Relaxed structures from a DFT study of the reaction Hf* + TaCl5(g) → [1 Ta in Hf's place, with 1 Cl adsorbed]* + HfCl4(g) at a top Hf atom (originally bonded to 5 O) on bare amorphous HfO2

They can include metastable forms and reference structures, such as a clean host or a free molecule. Learned potentials proposed many of the starting structures, and made any amorphous part.

A slab (ClH6Hf27O59Ta), relaxed in r2SCAN+rVV10 with the first 49 atoms held:
94
Lattice="11.0452 0 0 -0.3012 10.8186 0 0 0 30" pbc="T T F"
H 3.936 6.808 6
O 4.147 7.473 6.655
H 0.503 1.544 7.021
H 2.618 3.776 7.005
O 1.034 0.885 7.479
O 1.971 3.436 7.627
H 6.892 8.544 7.691
O 1.544 9.102 7.87
O 9.528 8.735 8.066
Hf 3.057 7.979 8.209
H 4.377 10.627 8.22
O 2.018 6.307 8.3
O 4.565 9.685 8.312
O 6.901 8.257 8.61
Hf -0.088 9.996 8.559
O 10.165 4.413 8.75
Hf 2.333 1.742 8.914
O 4.261 1.958 8.916
Hf 1.026 4.792 8.981
H 6.879 6.044 8.958
O 9.872 0.572 9.287
O 6.962 5.309 9.578
O 7.571 2.533 9.751
Hf 8.725 8.243 9.782
O 1.72 0.124 9.932
Hf 5.617 9.168 10.042
O 1.548 3.061 10.13
Hf 8.717 4.309 10.109
O 3.958 7.954 10.117
Hf 5.618 2.347 10.356
O 9.403 6.454 10.389
O 10.53 9.066 10.431
O 5.564 0.263 10.567
Hf 8.797 1.012 10.78
O 7.66 9.826 10.836
O 0.983 5.385 10.872
O 5.046 4.194 10.951
O 6.887 7.56 10.973
O 9.74 2.813 11.216
Hf 6.206 5.764 11.69
O 1.466 8.172 11.661
Hf 0.733 10.249 11.7
Hf -0.152 6.857 11.828
Hf 0.517 3.438 11.92
O 7.726 4.499 11.956
O 4.279 2.079 12.061
O 6.846 1.814 12.203
Hf 3.387 7.977 12.179
O 5.192 9.052 12.168
O 9.852 0.157 12.336
O 0.889 1.442 12.336
O 4.145 6.115 12.251
O 2.837 10.162 12.55
Hf 5.127 0.29 12.646
O 10.328 5 12.605
Hf 3.993 4.077 12.678
Hf 7.377 8.723 12.744
O 9.388 8.068 12.812
O 2.11 3.668 13.137
O 6.73 6.876 13.404
O 5.72 4.359 13.642
O 6.643 10.432 13.592
Hf 7.438 3.073 13.654
O 0.474 9.878 13.744
O 0.408 6.819 13.861
Hf 10.725 1.014 14.037
O 3.117 8.024 14.247
O 10.953 3.12 14.311
O 4.41 0.397 14.522
O 8.708 1.643 14.459
Hf 10.378 5.143 14.593
O 8.368 4.706 14.659
O 3.449 4.911 14.774
Hf 10.264 8.5 14.758
O 7.921 8.63 14.911
Hf 2.321 10.158 14.86
O 1.558 1.197 15.02
Hf 1.937 3.282 15.107
O 6.165 2.506 15.159
Hf 7.548 6.52 15.188
Hf 7.65 10.717 15.28
O 9.694 10.396 15.431
Ta 2.179 6.803 15.488
O 9.551 6.748 15.654
Hf 5.109 4.161 15.76
O 1.042 5.04 15.772
O 1.041 8.383 15.824
O 3.601 2.7 16.046
O 6.177 5.745 16.279
Hf 4.84 0.995 16.406
O 6.595 0.074 16.627
O 3.088 10.53 16.659
O 3.143 6.77 16.915
Cl 5.566 2.966 18.049

A slab (ClH6Hf27O59Ta), relaxed in r2SCAN+rVV10 with the first 49 atoms held:
94
Lattice="11.0452 0 0 -0.3012 10.8186 0 0 0 30" pbc="T T F"
H 3.936 6.808 6
O 4.147 7.473 6.655
H 0.503 1.544 7.021
H 2.618 3.776 7.005
O 1.034 0.885 7.479
O 1.971 3.436 7.627
H 6.892 8.544 7.691
O 1.544 9.102 7.87
O 9.528 8.735 8.066
Hf 3.057 7.979 8.209
H 4.377 10.627 8.22
O 2.018 6.307 8.3
O 4.565 9.685 8.312
O 6.901 8.257 8.61
Hf -0.088 9.996 8.559
O 10.165 4.413 8.75
Hf 2.333 1.742 8.914
O 4.261 1.958 8.916
Hf 1.026 4.792 8.981
H 6.879 6.044 8.958
O 9.872 0.572 9.287
O 6.962 5.309 9.578
O 7.571 2.533 9.751
Hf 8.725 8.243 9.782
O 1.72 0.124 9.932
Hf 5.617 9.168 10.042
O 1.548 3.061 10.13
Hf 8.717 4.309 10.109
O 3.958 7.954 10.117
Hf 5.618 2.347 10.356
O 9.403 6.454 10.389
O 10.53 9.066 10.431
O 5.564 0.263 10.567
Hf 8.797 1.012 10.78
O 7.66 9.826 10.836
O 0.983 5.385 10.872
O 5.046 4.194 10.951
O 6.887 7.56 10.973
O 9.74 2.813 11.216
Hf 6.206 5.764 11.69
O 1.466 8.172 11.661
Hf 0.733 10.249 11.7
Hf -0.152 6.857 11.828
Hf 0.517 3.438 11.92
O 7.726 4.499 11.956
O 4.279 2.079 12.061
O 6.846 1.814 12.203
Hf 3.387 7.977 12.179
O 5.192 9.052 12.168
O 9.931 0.179 12.291
O 4.153 6.136 12.299
O 0.977 1.497 12.381
O 2.83 10.165 12.514
Hf 5.105 0.282 12.635
O 10.315 5.064 12.623
Hf 3.975 3.978 12.718
Hf 7.382 8.723 12.754
O 9.439 8.07 12.858
O 1.998 4.109 13.16
O 6.764 6.895 13.413
Hf 7.423 3.114 13.644
O 5.738 4.441 13.603
O 6.657 10.435 13.585
O 0.467 9.939 13.755
Hf 10.715 1.028 14.025
O 0.559 6.806 13.961
O -0.086 3.124 14.225
O 3.051 8.064 14.296
O 8.719 1.646 14.415
O 4.442 0.293 14.518
O 3.772 2.946 14.535
Hf 10.381 5.14 14.602
O 8.393 4.709 14.68
Hf 10.268 8.57 14.801
O 7.918 8.659 14.944
Hf 2.3 10.18 14.94
Hf 1.903 3.258 15.027
O 1.521 1.253 15.112
O 3.442 5.445 15.148
O 6.275 2.577 15.232
Hf 7.57 6.529 15.2
Hf 7.625 10.759 15.286
Ta 2.09 6.795 15.399
O 9.672 10.44 15.445
O 9.582 6.775 15.635
Hf 5.064 4.222 15.742
O 1 4.998 15.799
O 1.026 8.527 15.819
Hf 4.87 1.132 16.309
O 6.255 5.728 16.338
O 6.593 0.198 16.666
O 3.057 10.71 16.677
O 4.352 2.949 17.062
Cl 2.786 7.027 17.596

A slab (ClH6Hf27O59Ta), relaxed in r2SCAN+rVV10 with the first 49 atoms held:
94
Lattice="11.0452 0 0 -0.3012 10.8186 0 0 0 30" pbc="T T F"
H 3.936 6.808 6
O 4.147 7.473 6.655
H 0.503 1.544 7.021
H 2.618 3.776 7.005
O 1.034 0.885 7.479
O 1.971 3.436 7.627
H 6.892 8.544 7.691
O 1.544 9.102 7.87
O 9.528 8.735 8.066
Hf 3.057 7.979 8.209
H 4.377 10.627 8.22
O 2.018 6.307 8.3
O 4.565 9.685 8.312
O 6.901 8.257 8.61
Hf -0.088 9.996 8.559
O 10.165 4.413 8.75
Hf 2.333 1.742 8.914
O 4.261 1.958 8.916
Hf 1.026 4.792 8.981
H 6.879 6.044 8.958
O 9.872 0.572 9.287
O 6.962 5.309 9.578
O 7.571 2.533 9.751
Hf 8.725 8.243 9.782
O 1.72 0.124 9.932
Hf 5.617 9.168 10.042
O 1.548 3.061 10.13
Hf 8.717 4.309 10.109
O 3.958 7.954 10.117
Hf 5.618 2.347 10.356
O 9.403 6.454 10.389
O 10.53 9.066 10.431
O 5.564 0.263 10.567
Hf 8.797 1.012 10.78
O 7.66 9.826 10.836
O 0.983 5.385 10.872
O 5.046 4.194 10.951
O 6.887 7.56 10.973
O 9.74 2.813 11.216
Hf 6.206 5.764 11.69
O 1.466 8.172 11.661
Hf 0.733 10.249 11.7
Hf -0.152 6.857 11.828
Hf 0.517 3.438 11.92
O 7.726 4.499 11.956
O 4.279 2.079 12.061
O 6.846 1.814 12.203
Hf 3.387 7.977 12.179
O 5.192 9.052 12.168
O 9.928 0.13 12.298
O 4.109 6.125 12.35
O 0.946 1.468 12.353
O 2.862 10.206 12.533
Hf 5.17 0.297 12.624
O 10.292 5.045 12.589
Hf 3.949 3.955 12.756
Hf 7.387 8.715 12.751
O 9.425 8.053 12.865
O 1.983 4.117 13.17
O 6.741 6.908 13.415
O 5.71 4.469 13.641
O 6.657 10.407 13.616
Hf 7.383 3.112 13.674
O 0.506 9.826 13.781
O 0.537 6.838 13.862
Hf 10.71 0.987 14.008
O 2.978 8.143 14.241
O 10.923 3.084 14.259
O 8.713 1.614 14.405
O 4.468 0.548 14.468
Hf 10.358 5.098 14.55
O 8.38 4.675 14.672
O 3.685 3.21 14.752
Hf 10.253 8.525 14.801
Hf 2.448 10.295 14.796
O 7.973 8.642 14.943
O 1.556 1.159 14.959
O 6.245 2.573 15.214
Hf 1.777 3.154 15.236
Hf 7.583 6.504 15.186
Ta 2 6.811 15.28
Hf 7.671 10.74 15.297
O 9.714 10.41 15.451
O 9.586 6.727 15.595
O 1.005 5.1 15.657
O 3.518 5.823 15.817
Hf 5.052 4.298 15.912
O 1.002 8.179 16.075
Hf 4.986 1.179 16.366
O 6.359 5.742 16.415
O 3.19 10.649 16.574
O 6.663 0.184 16.686
O 4.74 2.951 17.267
Cl 1.514 2.829 17.569
